Relaxed structures from a DFT study of these cases:
- CF3C2H4SH adsorbed on bare TiN(100)
- the reaction CF3C2H4SH → C3H4F3S* + H* (by S-H scission, with the H going to the surface's N) on bare TiN(100)
- the reaction CF3C2H4SH → C3H4F3S* + H* (by S-H scission, on the surface's metal atoms) on bare TiN(100)
- the reaction CF3C2H4SH → C3H4F3S* + H* (by C-H scission, with the H going to the surface's N) on bare TiN(100)

They can include metastable forms and reference structures, such as a clean host or a free molecule. Learned potentials proposed many of the starting structures, and made any amorphous part.

A slab (C3F3H5N52STi52), relaxed in r2SCAN+rVV10 with the first 52 atoms held:
116
Lattice="10.77 0 0 0 10.77 0 0 0 27.5" pbc="T T F"
N 0 0 6
Ti 2.071 0.414 6
N 4.142 0.828 6
Ti 6.214 1.243 6
N 8.285 1.657 6
Ti 10.356 2.071 6
N 1.657 2.485 6
Ti 3.728 2.9 6
N 5.799 3.314 6
Ti 7.87 3.728 6
N 9.942 4.142 6
Ti 1.243 4.557 6
N 3.314 4.971 6
Ti 5.385 5.385 6
N 7.456 5.799 6
Ti 9.527 6.214 6
N 0.828 6.628 6
Ti 2.9 7.042 6
N 4.971 7.456 6
Ti 7.042 7.87 6
N 9.113 8.285 6
Ti 0.414 8.699 6
N 2.485 9.113 6
Ti 4.557 9.527 6
N 6.628 9.942 6
Ti 8.699 10.356 6
Ti 0 0 8.112
N 2.071 0.414 8.112
Ti 4.142 0.828 8.112
N 6.214 1.243 8.112
Ti 8.285 1.657 8.112
N 10.356 2.071 8.112
Ti 1.657 2.485 8.112
N 3.728 2.9 8.112
Ti 5.799 3.314 8.112
N 7.87 3.728 8.112
Ti 9.942 4.142 8.112
N 1.243 4.557 8.112
Ti 3.314 4.971 8.112
N 5.385 5.385 8.112
Ti 7.456 5.799 8.112
N 9.527 6.214 8.112
Ti 0.828 6.628 8.112
N 2.9 7.042 8.112
Ti 4.971 7.456 8.112
N 7.042 7.87 8.112
Ti 9.113 8.285 8.112
N 0.414 8.699 8.112
Ti 2.485 9.113 8.112
N 4.557 9.527 8.112
Ti 6.628 9.942 8.112
N 8.699 10.356 8.112
Ti 2.074 0.408 10.228
N 4.143 0.828 10.236
Ti 6.218 1.225 10.238
N 8.285 1.656 10.242
Ti 10.357 2.069 10.227
N 1.657 2.484 10.241
Ti 3.728 2.9 10.224
N 5.8 3.311 10.241
Ti 7.87 3.724 10.223
N 9.942 4.141 10.24
Ti 1.244 4.557 10.224
N 3.315 4.972 10.24
Ti 5.386 5.387 10.223
N 7.456 5.802 10.244
Ti 9.526 6.213 10.226
N 0.828 6.628 10.24
Ti 2.897 7.048 10.23
N 4.97 7.457 10.239
Ti 7.038 7.888 10.236
N 9.113 8.286 10.243
Ti 0.417 8.7 10.226
N 2.488 9.114 10.241
Ti 4.567 9.529 10.244
N 6.627 9.94 10.236
Ti 8.683 10.354 10.242
N 10.768 10.768 10.244
Ti 0 -0.001 12.238
Ti 4.137 0.837 12.222
Ti 8.288 1.664 12.238
Ti 1.655 2.486 12.236
Ti 5.8 3.316 12.234
Ti 9.942 4.145 12.235
Ti 3.314 4.967 12.235
Ti 7.458 5.796 12.236
Ti 0.83 6.626 12.234
Ti 4.97 7.448 12.229
Ti 9.119 8.278 12.233
Ti 2.48 9.112 12.256
Ti 6.627 9.949 12.308
N 2.071 0.418 12.395
N 6.211 1.258 12.385
N 10.357 2.073 12.391
N 3.728 2.901 12.393
N 7.872 3.73 12.392
N 1.243 4.555 12.391
N 5.384 5.384 12.392
N 9.529 6.212 12.393
N 2.9 7.037 12.389
N 7.044 7.859 12.391
N 0.412 8.696 12.385
N 4.547 9.524 12.386
N 8.713 10.358 12.397
H 4.11 0.199 14.738
F 2.395 8.998 14.83
H 4.863 8.511 14.936
S 6.732 10.025 14.985
H 7.484 8.925 15.183
C 5.177 9.303 15.618
C 4.124 10.398 15.671
C 2.738 9.842 15.848
F 1.811 0.037 15.883
H 4.309 0.328 16.487
H 5.355 8.885 16.608
F 2.62 9.121 16.977

A slab (C3F3H5N52STi52), relaxed in r2SCAN+rVV10 with the first 52 atoms held:
116
Lattice="10.77 0 0 0 10.77 0 0 0 27.5" pbc="T T F"
N 0 0 6
Ti 2.071 0.414 6
N 4.142 0.828 6
Ti 6.214 1.243 6
N 8.285 1.657 6
Ti 10.356 2.071 6
N 1.657 2.485 6
Ti 3.728 2.9 6
N 5.799 3.314 6
Ti 7.87 3.728 6
N 9.942 4.142 6
Ti 1.243 4.557 6
N 3.314 4.971 6
Ti 5.385 5.385 6
N 7.456 5.799 6
Ti 9.527 6.214 6
N 0.828 6.628 6
Ti 2.9 7.042 6
N 4.971 7.456 6
Ti 7.042 7.87 6
N 9.113 8.285 6
Ti 0.414 8.699 6
N 2.485 9.113 6
Ti 4.557 9.527 6
N 6.628 9.942 6
Ti 8.699 10.356 6
Ti 0 0 8.112
N 2.071 0.414 8.112
Ti 4.142 0.828 8.112
N 6.214 1.243 8.112
Ti 8.285 1.657 8.112
N 10.356 2.071 8.112
Ti 1.657 2.485 8.112
N 3.728 2.9 8.112
Ti 5.799 3.314 8.112
N 7.87 3.728 8.112
Ti 9.942 4.142 8.112
N 1.243 4.557 8.112
Ti 3.314 4.971 8.112
N 5.385 5.385 8.112
Ti 7.456 5.799 8.112
N 9.527 6.214 8.112
Ti 0.828 6.628 8.112
N 2.9 7.042 8.112
Ti 4.971 7.456 8.112
N 7.042 7.87 8.112
Ti 9.113 8.285 8.112
N 0.414 8.699 8.112
Ti 2.485 9.113 8.112
N 4.557 9.527 8.112
Ti 6.628 9.942 8.112
N 8.699 10.356 8.112
N 0 -0.001 10.245
Ti 2.072 0.412 10.224
N 4.142 0.827 10.24
Ti 6.214 1.243 10.226
N 8.285 1.656 10.242
Ti 10.355 2.072 10.226
N 1.656 2.485 10.24
Ti 3.727 2.899 10.224
N 5.801 3.315 10.241
Ti 7.874 3.733 10.228
N 9.941 4.145 10.239
Ti 1.24 4.559 10.227
N 3.314 4.971 10.239
Ti 5.385 5.386 10.223
N 7.457 5.801 10.239
Ti 9.527 6.227 10.243
N 0.827 6.627 10.239
Ti 2.892 7.041 10.227
N 4.973 7.457 10.242
Ti 7.061 7.874 10.24
N 9.114 8.285 10.237
Ti 0.398 8.69 10.245
N 2.482 9.111 10.244
Ti 4.56 9.527 10.222
N 6.629 9.941 10.242
Ti 8.702 10.342 10.237
Ti 0.005 0.009 12.237
Ti 4.14 0.829 12.235
Ti 8.284 1.66 12.236
Ti 1.659 2.485 12.233
Ti 5.798 3.311 12.235
Ti 9.946 4.139 12.244
Ti 3.319 4.969 12.233
Ti 7.446 5.792 12.228
Ti 0.832 6.619 12.243
Ti 4.969 7.458 12.235
Ti 2.488 9.112 12.237
Ti 6.621 9.946 12.236
Ti 9.109 8.294 12.303
N 2.073 0.416 12.392
N 6.212 1.244 12.393
N 10.359 2.071 12.393
N 3.729 2.899 12.393
N 7.868 3.728 12.398
N 1.249 4.551 12.371
N 5.384 5.383 12.394
N 9.528 6.205 12.383
N 2.901 7.039 12.393
N 7.026 7.867 12.396
N 0.427 8.703 12.394
N 4.555 9.528 12.393
N 8.694 10.371 12.382
H 8.485 6.1 14.724
F 10.265 4.366 14.945
F 0.755 6.15 14.982
H 10.5 8.197 14.999
S 9.17 8.389 14.987
C 8.682 6.731 15.594
C 0.007 5.322 15.756
H 7.747 6.886 16.129
C 9.691 6.048 16.506
F 0.857 4.709 16.591
H 9.19 5.285 17.106
H 10.168 6.751 17.192

A slab (C3F3H5N52STi52), relaxed in r2SCAN+rVV10 with the first 52 atoms held:
116
Lattice="10.77 0 0 0 10.77 0 0 0 27.5" pbc="T T F"
N 0 0 6
Ti 2.071 0.414 6
N 4.142 0.828 6
Ti 6.214 1.243 6
N 8.285 1.657 6
Ti 10.356 2.071 6
N 1.657 2.485 6
Ti 3.728 2.9 6
N 5.799 3.314 6
Ti 7.87 3.728 6
N 9.942 4.142 6
Ti 1.243 4.557 6
N 3.314 4.971 6
Ti 5.385 5.385 6
N 7.456 5.799 6
Ti 9.527 6.214 6
N 0.828 6.628 6
Ti 2.9 7.042 6
N 4.971 7.456 6
Ti 7.042 7.87 6
N 9.113 8.285 6
Ti 0.414 8.699 6
N 2.485 9.113 6
Ti 4.557 9.527 6
N 6.628 9.942 6
Ti 8.699 10.356 6
Ti 0 0 8.112
N 2.071 0.414 8.112
Ti 4.142 0.828 8.112
N 6.214 1.243 8.112
Ti 8.285 1.657 8.112
N 10.356 2.071 8.112
Ti 1.657 2.485 8.112
N 3.728 2.9 8.112
Ti 5.799 3.314 8.112
N 7.87 3.728 8.112
Ti 9.942 4.142 8.112
N 1.243 4.557 8.112
Ti 3.314 4.971 8.112
N 5.385 5.385 8.112
Ti 7.456 5.799 8.112
N 9.527 6.214 8.112
Ti 0.828 6.628 8.112
N 2.9 7.042 8.112
Ti 4.971 7.456 8.112
N 7.042 7.87 8.112
Ti 9.113 8.285 8.112
N 0.414 8.699 8.112
Ti 2.485 9.113 8.112
N 4.557 9.527 8.112
Ti 6.628 9.942 8.112
N 8.699 10.356 8.112
Ti 2.072 0.413 10.225
N 4.142 0.827 10.242
Ti 6.213 1.242 10.224
N 8.285 1.654 10.243
Ti 10.356 2.067 10.224
N 1.657 2.485 10.24
Ti 3.728 2.901 10.224
N 5.799 3.315 10.241
Ti 7.87 3.73 10.221
N 9.941 4.145 10.241
Ti 1.243 4.557 10.227
N 3.314 4.972 10.24
Ti 5.383 5.392 10.231
N 7.457 5.8 10.236
Ti 9.525 6.231 10.235
N 0.829 6.628 10.243
Ti 2.902 7.043 10.227
N 4.973 7.458 10.241
Ti 7.053 7.872 10.245
N 9.112 8.285 10.236
Ti 0.398 8.694 10.241
N 2.483 9.112 10.242
Ti 4.56 9.521 10.227
N 6.629 9.941 10.239
Ti 8.703 10.339 10.237
N 0.001 10.767 10.241
Ti 0.004 0.006 12.233
Ti 4.14 0.829 12.235
Ti 8.286 1.662 12.236
Ti 1.658 2.487 12.235
Ti 5.798 3.311 12.236
Ti 9.943 4.141 12.233
Ti 3.316 4.969 12.236
Ti 7.455 5.788 12.221
Ti 0.833 6.624 12.238
Ti 2.485 9.114 12.236
Ti 6.624 9.949 12.229
Ti 4.966 7.457 12.256
Ti 9.114 8.275 12.307
N 2.072 0.417 12.391
N 6.213 1.244 12.392
N 10.357 2.072 12.393
N 3.729 2.899 12.392
N 7.87 3.726 12.393
N 1.244 4.554 12.391
N 5.387 5.382 12.394
N 9.531 6.198 12.384
N 2.897 7.04 12.384
N 7.032 7.869 12.386
N 0.427 8.703 12.397
N 4.555 9.532 12.39
N 8.696 10.367 12.39
H 7.189 6.361 14.733
F 4.846 7.515 14.831
H 6.933 8.919 14.944
S 9.242 8.246 14.984
H 9.507 9.551 15.184
C 7.53 8.306 15.622
C 6.982 6.889 15.669
C 5.49 6.867 15.848
F 5.007 5.619 15.878
H 7.424 6.311 16.482
H 7.536 8.755 16.614
F 5.103 7.483 16.979

A slab (C3F3H5N52STi52), relaxed in r2SCAN+rVV10 with the first 52 atoms held:
116
Lattice="10.77 0 0 0 10.77 0 0 0 27.5" pbc="T T F"
N 0 0 6
Ti 2.071 0.414 6
N 4.142 0.828 6
Ti 6.214 1.243 6
N 8.285 1.657 6
Ti 10.356 2.071 6
N 1.657 2.485 6
Ti 3.728 2.9 6
N 5.799 3.314 6
Ti 7.87 3.728 6
N 9.942 4.142 6
Ti 1.243 4.557 6
N 3.314 4.971 6
Ti 5.385 5.385 6
N 7.456 5.799 6
Ti 9.527 6.214 6
N 0.828 6.628 6
Ti 2.9 7.042 6
N 4.971 7.456 6
Ti 7.042 7.87 6
N 9.113 8.285 6
Ti 0.414 8.699 6
N 2.485 9.113 6
Ti 4.557 9.527 6
N 6.628 9.942 6
Ti 8.699 10.356 6
Ti 0 0 8.112
N 2.071 0.414 8.112
Ti 4.142 0.828 8.112
N 6.214 1.243 8.112
Ti 8.285 1.657 8.112
N 10.356 2.071 8.112
Ti 1.657 2.485 8.112
N 3.728 2.9 8.112
Ti 5.799 3.314 8.112
N 7.87 3.728 8.112
Ti 9.942 4.142 8.112
N 1.243 4.557 8.112
Ti 3.314 4.971 8.112
N 5.385 5.385 8.112
Ti 7.456 5.799 8.112
N 9.527 6.214 8.112
Ti 0.828 6.628 8.112
N 2.9 7.042 8.112
Ti 4.971 7.456 8.112
N 7.042 7.87 8.112
Ti 9.113 8.285 8.112
N 0.414 8.699 8.112
Ti 2.485 9.113 8.112
N 4.557 9.527 8.112
Ti 6.628 9.942 8.112
N 8.699 10.356 8.112
N 0.001 0 10.24
Ti 2.072 0.419 10.223
N 4.141 0.831 10.242
Ti 6.213 1.241 10.226
N 8.284 1.658 10.24
Ti 10.355 2.071 10.225
N 1.657 2.487 10.243
Ti 3.725 2.916 10.237
N 5.798 3.313 10.243
Ti 7.866 3.729 10.221
N 9.945 4.143 10.24
Ti 1.263 4.561 10.249
N 3.315 4.971 10.239
Ti 5.367 5.381 10.243
N 7.454 5.798 10.245
Ti 9.531 6.213 10.222
N 0.83 6.628 10.238
Ti 2.902 7.025 10.24
N 4.971 7.455 10.243
Ti 7.044 7.869 10.226
N 9.113 8.284 10.24
Ti 0.415 8.698 10.224
N 2.487 9.111 10.242
Ti 4.557 9.524 10.222
N 6.628 9.94 10.24
Ti 8.699 10.356 10.226
Ti 4.143 0.826 12.235
Ti 8.286 1.657 12.235
Ti 1.654 2.476 12.238
Ti 5.805 3.308 12.237
Ti 9.936 4.141 12.23
Ti 7.46 5.8 12.238
Ti 0.818 6.64 12.23
Ti 4.976 7.463 12.236
Ti 9.111 8.284 12.237
Ti 2.487 9.118 12.234
Ti 6.629 9.944 12.236
Ti 10.769 10.767 12.236
Ti 3.315 4.964 12.315
N 2.07 0.413 12.392
N 6.215 1.241 12.392
N 10.354 2.07 12.392
N 3.731 2.884 12.379
N 7.872 3.726 12.39
N 1.227 4.553 12.4
N 5.401 5.389 12.387
N 9.527 6.213 12.388
N 2.896 7.054 12.394
N 7.043 7.872 12.392
N 0.414 8.702 12.383
N 4.558 9.528 12.392
N 8.699 10.356 12.391
H 0.687 5 14.768
S 3.496 4.874 14.981
H 2.298 6.949 15.037
H 4.591 5.65 15.108
F 10.575 7.426 15.277
C 2.316 6.075 15.691
C 0.949 5.409 15.75
F 9.427 5.795 16.133
C 10.637 6.38 16.134
H 0.934 4.592 16.474
H 2.658 6.364 16.684
F 0.06 6.9 17.364

A slab (C3F3H5N52STi52), relaxed in r2SCAN+rVV10 with the first 52 atoms held:
116
Lattice="10.77 0 0 0 10.77 0 0 0 27.5" pbc="T T F"
N 0 0 6
Ti 2.071 0.414 6
N 4.142 0.828 6
Ti 6.214 1.243 6
N 8.285 1.657 6
Ti 10.356 2.071 6
N 1.657 2.485 6
Ti 3.728 2.9 6
N 5.799 3.314 6
Ti 7.87 3.728 6
N 9.942 4.142 6
Ti 1.243 4.557 6
N 3.314 4.971 6
Ti 5.385 5.385 6
N 7.456 5.799 6
Ti 9.527 6.214 6
N 0.828 6.628 6
Ti 2.9 7.042 6
N 4.971 7.456 6
Ti 7.042 7.87 6
N 9.113 8.285 6
Ti 0.414 8.699 6
N 2.485 9.113 6
Ti 4.557 9.527 6
N 6.628 9.942 6
Ti 8.699 10.356 6
Ti 0 0 8.112
N 2.071 0.414 8.112
Ti 4.142 0.828 8.112
N 6.214 1.243 8.112
Ti 8.285 1.657 8.112
N 10.356 2.071 8.112
Ti 1.657 2.485 8.112
N 3.728 2.9 8.112
Ti 5.799 3.314 8.112
N 7.87 3.728 8.112
Ti 9.942 4.142 8.112
N 1.243 4.557 8.112
Ti 3.314 4.971 8.112
N 5.385 5.385 8.112
Ti 7.456 5.799 8.112
N 9.527 6.214 8.112
Ti 0.828 6.628 8.112
N 2.9 7.042 8.112
Ti 4.971 7.456 8.112
N 7.042 7.87 8.112
Ti 9.113 8.285 8.112
N 0.414 8.699 8.112
Ti 2.485 9.113 8.112
N 4.557 9.527 8.112
Ti 6.628 9.942 8.112
N 8.699 10.356 8.112
N 0 -0.001 10.244
Ti 2.072 0.411 10.224
N 4.143 0.828 10.24
Ti 6.215 1.244 10.226
N 8.286 1.656 10.242
Ti 10.355 2.072 10.225
N 1.656 2.485 10.24
Ti 3.728 2.899 10.224
N 5.801 3.315 10.24
Ti 7.874 3.732 10.227
N 9.941 4.145 10.24
Ti 1.239 4.558 10.226
N 3.313 4.971 10.239
Ti 5.385 5.386 10.223
N 7.456 5.801 10.237
Ti 9.527 6.226 10.243
N 0.827 6.628 10.24
Ti 2.894 7.042 10.226
N 4.973 7.457 10.242
Ti 7.06 7.875 10.24
N 9.114 8.284 10.236
Ti 0.398 8.692 10.244
N 2.482 9.111 10.244
Ti 4.56 9.526 10.222
N 6.629 9.942 10.242
Ti 8.702 10.342 10.237
Ti 0.005 0.009 12.237
Ti 4.14 0.829 12.235
Ti 8.284 1.659 12.236
Ti 1.66 2.485 12.233
Ti 5.798 3.31 12.235
Ti 9.946 4.138 12.244
Ti 3.318 4.97 12.232
Ti 7.446 5.792 12.226
Ti 0.833 6.62 12.243
Ti 4.969 7.457 12.235
Ti 2.488 9.112 12.237
Ti 6.621 9.946 12.236
Ti 9.107 8.296 12.302
N 2.073 0.416 12.391
N 6.212 1.244 12.392
N 10.359 2.072 12.393
N 3.729 2.899 12.392
N 7.868 3.729 12.397
N 1.248 4.552 12.373
N 5.384 5.383 12.393
N 9.528 6.204 12.384
N 2.901 7.039 12.394
N 7.027 7.867 12.397
N 0.427 8.702 12.392
N 4.555 9.528 12.394
N 8.694 10.371 12.382
H 8.497 6.1 14.706
F 10.268 4.358 14.989
F 0.747 6.146 15.03
H 10.492 8.187 15.006
S 9.163 8.391 14.992
C 8.667 6.731 15.583
C 10.758 5.324 15.8
H 7.716 6.883 16.09
C 9.655 6.053 16.522
F 0.825 4.725 16.659
H 9.14 5.291 17.113
H 10.114 6.76 17.215

A slab (C3F3H5N52STi52), relaxed in r2SCAN+rVV10 with the first 52 atoms held:
116
Lattice="10.77 0 0 0 10.77 0 0 0 27.5" pbc="T T F"
N 0 0 6
Ti 2.071 0.414 6
N 4.142 0.828 6
Ti 6.214 1.243 6
N 8.285 1.657 6
Ti 10.356 2.071 6
N 1.657 2.485 6
Ti 3.728 2.9 6
N 5.799 3.314 6
Ti 7.87 3.728 6
N 9.942 4.142 6
Ti 1.243 4.557 6
N 3.314 4.971 6
Ti 5.385 5.385 6
N 7.456 5.799 6
Ti 9.527 6.214 6
N 0.828 6.628 6
Ti 2.9 7.042 6
N 4.971 7.456 6
Ti 7.042 7.87 6
N 9.113 8.285 6
Ti 0.414 8.699 6
N 2.485 9.113 6
Ti 4.557 9.527 6
N 6.628 9.942 6
Ti 8.699 10.356 6
Ti 0 0 8.112
N 2.071 0.414 8.112
Ti 4.142 0.828 8.112
N 6.214 1.243 8.112
Ti 8.285 1.657 8.112
N 10.356 2.071 8.112
Ti 1.657 2.485 8.112
N 3.728 2.9 8.112
Ti 5.799 3.314 8.112
N 7.87 3.728 8.112
Ti 9.942 4.142 8.112
N 1.243 4.557 8.112
Ti 3.314 4.971 8.112
N 5.385 5.385 8.112
Ti 7.456 5.799 8.112
N 9.527 6.214 8.112
Ti 0.828 6.628 8.112
N 2.9 7.042 8.112
Ti 4.971 7.456 8.112
N 7.042 7.87 8.112
Ti 9.113 8.285 8.112
N 0.414 8.699 8.112
Ti 2.485 9.113 8.112
N 4.557 9.527 8.112
Ti 6.628 9.942 8.112
N 8.699 10.356 8.112
Ti 2.073 0.413 10.224
N 4.142 0.828 10.24
Ti 6.214 1.241 10.226
N 8.285 1.655 10.241
Ti 10.356 2.068 10.221
N 1.656 2.486 10.24
Ti 3.727 2.899 10.225
N 5.799 3.314 10.24
Ti 7.869 3.732 10.223
N 9.941 4.145 10.236
Ti 1.244 4.563 10.23
N 3.313 4.972 10.24
Ti 5.382 5.386 10.225
N 7.457 5.801 10.242
Ti 9.531 6.231 10.246
N 0.827 6.628 10.242
Ti 2.889 7.042 10.228
N 4.972 7.457 10.243
Ti 7.061 7.874 10.239
N 9.114 8.285 10.239
Ti 0.398 8.689 10.244
N 2.483 9.112 10.244
Ti 4.561 9.527 10.223
N 6.629 9.94 10.241
Ti 8.702 10.339 10.239
N 0.001 10.767 10.243
Ti 0.006 0.009 12.233
Ti 4.14 0.83 12.235
Ti 8.283 1.659 12.234
Ti 1.659 2.487 12.235
Ti 5.798 3.311 12.235
Ti 9.944 4.132 12.224
Ti 3.317 4.969 12.236
Ti 7.445 5.792 12.231
Ti 4.969 7.459 12.235
Ti 2.489 9.115 12.235
Ti 6.622 9.946 12.237
Ti 0.835 6.626 12.26
Ti 9.111 8.279 12.311
N 2.073 0.418 12.392
N 6.213 1.244 12.392
N 10.357 2.072 12.391
N 3.729 2.9 12.392
N 7.869 3.727 12.397
N 1.244 4.552 12.386
N 5.383 5.383 12.394
N 9.527 6.199 12.387
N 2.904 7.042 12.386
N 7.027 7.867 12.397
N 0.427 8.706 12.384
N 4.555 9.529 12.392
N 8.696 10.372 12.377
H 9.37 5.624 14.643
F 0.892 6.737 14.823
S 9.077 8.634 14.967
H 10.388 8.824 15.208
F 0.874 4.763 15.722
C 9.589 5.906 15.677
C 0.315 5.976 15.805
H 7.776 6.986 15.991
C 8.848 7.18 16.05
H 9.264 5.098 16.338
F 0.711 6.527 16.969
H 9.07 7.486 17.073

A slab (C3F3H5N52STi52), relaxed in r2SCAN+rVV10 with the first 52 atoms held:
116
Lattice="10.77 0 0 0 10.77 0 0 0 27.5" pbc="T T F"
N 0 0 6
Ti 2.071 0.414 6
N 4.142 0.828 6
Ti 6.214 1.243 6
N 8.285 1.657 6
Ti 10.356 2.071 6
N 1.657 2.485 6
Ti 3.728 2.9 6
N 5.799 3.314 6
Ti 7.87 3.728 6
N 9.942 4.142 6
Ti 1.243 4.557 6
N 3.314 4.971 6
Ti 5.385 5.385 6
N 7.456 5.799 6
Ti 9.527 6.214 6
N 0.828 6.628 6
Ti 2.9 7.042 6
N 4.971 7.456 6
Ti 7.042 7.87 6
N 9.113 8.285 6
Ti 0.414 8.699 6
N 2.485 9.113 6
Ti 4.557 9.527 6
N 6.628 9.942 6
Ti 8.699 10.356 6
Ti 0 0 8.112
N 2.071 0.414 8.112
Ti 4.142 0.828 8.112
N 6.214 1.243 8.112
Ti 8.285 1.657 8.112
N 10.356 2.071 8.112
Ti 1.657 2.485 8.112
N 3.728 2.9 8.112
Ti 5.799 3.314 8.112
N 7.87 3.728 8.112
Ti 9.942 4.142 8.112
N 1.243 4.557 8.112
Ti 3.314 4.971 8.112
N 5.385 5.385 8.112
Ti 7.456 5.799 8.112
N 9.527 6.214 8.112
Ti 0.828 6.628 8.112
N 2.9 7.042 8.112
Ti 4.971 7.456 8.112
N 7.042 7.87 8.112
Ti 9.113 8.285 8.112
N 0.414 8.699 8.112
Ti 2.485 9.113 8.112
N 4.557 9.527 8.112
Ti 6.628 9.942 8.112
N 8.699 10.356 8.112
N 0.005 0.007 10.248
Ti 2.072 0.433 10.237
N 4.145 0.82 10.241
Ti 6.215 1.232 10.227
N 8.289 1.659 10.241
Ti 3.715 2.912 10.207
N 5.799 3.316 10.24
Ti 7.873 3.73 10.216
N 9.941 4.146 10.245
Ti 1.246 4.551 10.225
Ti 5.364 5.41 10.238
N 7.449 5.799 10.244
Ti 9.519 6.213 10.228
N 0.832 6.631 10.243
Ti 2.93 7.028 10.24
N 4.968 7.45 10.241
Ti 7.007 7.863 10.231
N 9.108 8.286 10.243
Ti 0.423 8.707 10.222
N 2.488 9.112 10.247
Ti 4.559 9.486 10.225
N 6.628 9.936 10.243
Ti 8.703 10.358 10.229
Ti 10.373 2.083 10.253
N 1.66 2.492 10.269
N 3.31 4.968 10.275
Ti 0.013 0.014 12.248
Ti 4.15 0.821 12.229
Ti 8.283 1.653 12.237
N 3.786 2.863 12.247
Ti 5.812 3.306 12.226
Ti 7.446 5.805 12.241
Ti 0.819 6.638 12.227
Ti 9.119 8.29 12.233
Ti 2.49 9.11 12.245
Ti 6.625 9.933 12.242
Ti 9.92 4.15 12.263
N 1.193 4.594 12.286
N 2.084 0.418 12.394
N 6.221 1.235 12.386
N 10.358 2.079 12.419
Ti 1.688 2.515 12.366
N 7.861 3.726 12.357
Ti 3.304 4.941 12.374
N 5.385 5.366 12.377
N 9.516 6.228 12.373
N 2.882 7.033 12.386
N 7.051 7.872 12.361
N 0.414 8.707 12.386
N 4.556 9.531 12.358
N 8.702 10.356 12.387
Ti 4.958 7.439 12.477
H 4.97 7.476 14.227
S 2.712 3.551 14.561
F 9.362 4.43 14.773
H 0.923 5.1 14.862
H 0.261 2.51 15.2
C 1.378 4.341 15.506
C 0.324 3.318 15.934
C 9.726 3.918 16.005
F 8.779 3.021 16.319
H 1.801 4.855 16.37
H 0.555 2.872 16.903
F 9.626 4.938 16.865

A slab (C3F3H5N52STi52), relaxed in r2SCAN+rVV10 with the first 52 atoms held:
116
Lattice="10.77 0 0 0 10.77 0 0 0 27.5" pbc="T T F"
N 0 0 6
Ti 2.071 0.414 6
N 4.142 0.828 6
Ti 6.214 1.243 6
N 8.285 1.657 6
Ti 10.356 2.071 6
N 1.657 2.485 6
Ti 3.728 2.9 6
N 5.799 3.314 6
Ti 7.87 3.728 6
N 9.942 4.142 6
Ti 1.243 4.557 6
N 3.314 4.971 6
Ti 5.385 5.385 6
N 7.456 5.799 6
Ti 9.527 6.214 6
N 0.828 6.628 6
Ti 2.9 7.042 6
N 4.971 7.456 6
Ti 7.042 7.87 6
N 9.113 8.285 6
Ti 0.414 8.699 6
N 2.485 9.113 6
Ti 4.557 9.527 6
N 6.628 9.942 6
Ti 8.699 10.356 6
Ti 0 0 8.112
N 2.071 0.414 8.112
Ti 4.142 0.828 8.112
N 6.214 1.243 8.112
Ti 8.285 1.657 8.112
N 10.356 2.071 8.112
Ti 1.657 2.485 8.112
N 3.728 2.9 8.112
Ti 5.799 3.314 8.112
N 7.87 3.728 8.112
Ti 9.942 4.142 8.112
N 1.243 4.557 8.112
Ti 3.314 4.971 8.112
N 5.385 5.385 8.112
Ti 7.456 5.799 8.112
N 9.527 6.214 8.112
Ti 0.828 6.628 8.112
N 2.9 7.042 8.112
Ti 4.971 7.456 8.112
N 7.042 7.87 8.112
Ti 9.113 8.285 8.112
N 0.414 8.699 8.112
Ti 2.485 9.113 8.112
N 4.557 9.527 8.112
Ti 6.628 9.942 8.112
N 8.699 10.356 8.112
N -0.001 0.001 10.234
Ti 2.067 0.418 10.214
N 4.14 0.83 10.237
Ti 6.21 1.263 10.224
N 8.282 1.662 10.239
Ti 10.352 2.07 10.215
N 1.66 2.488 10.237
Ti 3.75 2.917 10.236
N 9.939 4.141 10.241
Ti 1.256 4.56 10.232
N 3.32 4.973 10.248
Ti 5.398 5.369 10.234
N 7.455 5.797 10.241
Ti 9.513 6.21 10.235
N 0.827 6.627 10.238
Ti 2.909 7.03 10.232
N 4.974 7.453 10.236
Ti 7.045 7.844 10.241
N 9.113 8.284 10.239
Ti 0.415 8.699 10.217
N 2.485 9.112 10.235
Ti 4.557 9.526 10.225
N 6.629 9.942 10.237
Ti 8.7 10.354 10.214
N 5.798 3.315 10.256
Ti 7.84 3.744 10.253
Ti 0.001 0.003 12.229
Ti 4.122 0.801 12.23
Ti 8.306 1.655 12.23
Ti 1.653 2.467 12.231
Ti 9.974 4.129 12.233
Ti 0.807 6.639 12.233
Ti 4.953 7.564 12.22
Ti 9.118 8.308 12.234
Ti 2.466 9.116 12.23
Ti 6.638 9.961 12.227
N 3.715 2.889 12.343
Ti 3.211 4.958 12.272
Ti 7.567 5.816 12.303
N 2.064 0.413 12.384
N 6.218 1.227 12.396
N 10.356 2.063 12.387
Ti 5.799 3.195 12.371
N 7.882 3.716 12.378
N 1.233 4.549 12.407
N 5.368 5.43 12.395
N 9.548 6.222 12.398
N 2.897 7.053 12.384
N 7.039 7.889 12.388
N 0.414 8.706 12.386
N 4.549 9.539 12.402
N 8.705 10.357 12.385
H 5.439 5.245 13.399
F 3.694 4.854 14.597
C 5.666 3.392 14.71
H 5.721 2.305 14.826
S 7.428 5.677 14.952
H 7.745 3.382 15.183
F 3.453 2.793 15.287
C 4.365 3.778 15.291
H 6.319 6.343 15.333
C 6.864 3.977 15.427
H 6.773 4.013 16.514
F 4.396 4.278 16.551
